Relaxed surfaces of NiZnCu (P2/m)

Miller indices refer to the conventional cell with roughly a = 4.3 Å, b = 2.6 Å, c = 12.4 Å, beta = 93.9°. A slab's termination, or an adsorbate's site, needn't be the most stable one. Unless it was free, the lattice is the bulk crystal's, which may come from another functional.

A (001) slab (4 Cu, 4 Ni and 4 Zn atoms), relaxed in RPBE with the first 4 atoms held:
12
Lattice="2.699 0 0 0 4.3614 0 0 0 24.7537" pbc="T T F"
Zn 1.35 0.445 11.329
Ni 0 2.609 11.305
Ni 0 0.863 13.448
Zn 1.35 3.044 13.425
Cu 0 1.34 7.128
Cu 1.35 3.515 7.09
Cu 1.35 1.993 9.208
Cu 0 4.147 9.191
Zn 1.35 1.291 15.53
Ni 0 3.49 15.581
Ni 0 1.806 17.558
Zn 1.35 3.98 17.798

A (001) slab with H added as an adsorbate (8 Cu, 1 H, 8 Ni and 8 Zn atoms), relaxed in RPBE with the first 16 atoms held:
25
Lattice="2.699 4.3614 0 -2.699 4.3614 0 0 0 24.7537" pbc="T T F"
Cu -1.35 3.515 5.84
Cu 1.35 3.515 5.84
Cu 0 1.34 5.878
Cu 0 5.701 5.878
Cu 0 4.147 7.941
Cu 0 8.508 7.941
Cu -1.35 6.354 7.958
Cu 1.35 6.354 7.958
Ni 0 2.609 10.055
Zn -1.35 4.806 10.079
Zn 1.35 4.806 10.079
Ni 0 6.971 10.055
Ni 0 0.863 12.198
Zn -1.35 3.044 12.175
Zn 1.35 3.044 12.175
Ni 0 5.224 12.198
Ni 0.005 3.513 14.317
Zn -1.35 5.667 14.288
Zn 1.35 5.68 14.265
Ni -0.005 7.875 14.317
Ni -0.016 1.75 16.347
Ni 0.016 6.111 16.347
Zn -1.35 3.941 16.519
Zn 1.35 3.887 16.529
H 1.35 5.799 17.296

A (001) slab with H added as an adsorbate (8 Cu, 1 H, 8 Ni and 8 Zn atoms), relaxed in RPBE with the first 16 atoms held:
25
Lattice="2.699 4.3614 0 -2.699 4.3614 0 0 0 24.7537" pbc="T T F"
Cu -1.35 3.515 5.84
Cu 1.35 3.515 5.84
Cu 0 1.34 5.878
Cu 0 5.701 5.878
Cu 0 4.147 7.941
Cu 0 8.508 7.941
Cu -1.35 6.354 7.958
Cu 1.35 6.354 7.958
Ni 0 2.609 10.055
Zn -1.35 4.806 10.079
Zn 1.35 4.806 10.079
Ni 0 6.971 10.055
Ni 0 0.863 12.198
Zn -1.35 3.044 12.175
Zn 1.35 3.044 12.175
Ni 0 5.224 12.198
Zn -1.356 5.666 14.267
Zn 1.356 5.666 14.267
Ni 0 7.863 14.322
Ni 0 3.507 14.361
Ni 0 1.807 16.342
Ni 0 6.188 16.269
Zn -1.343 3.988 16.543
Zn 1.343 3.988 16.543
H 0 0.835 17.562
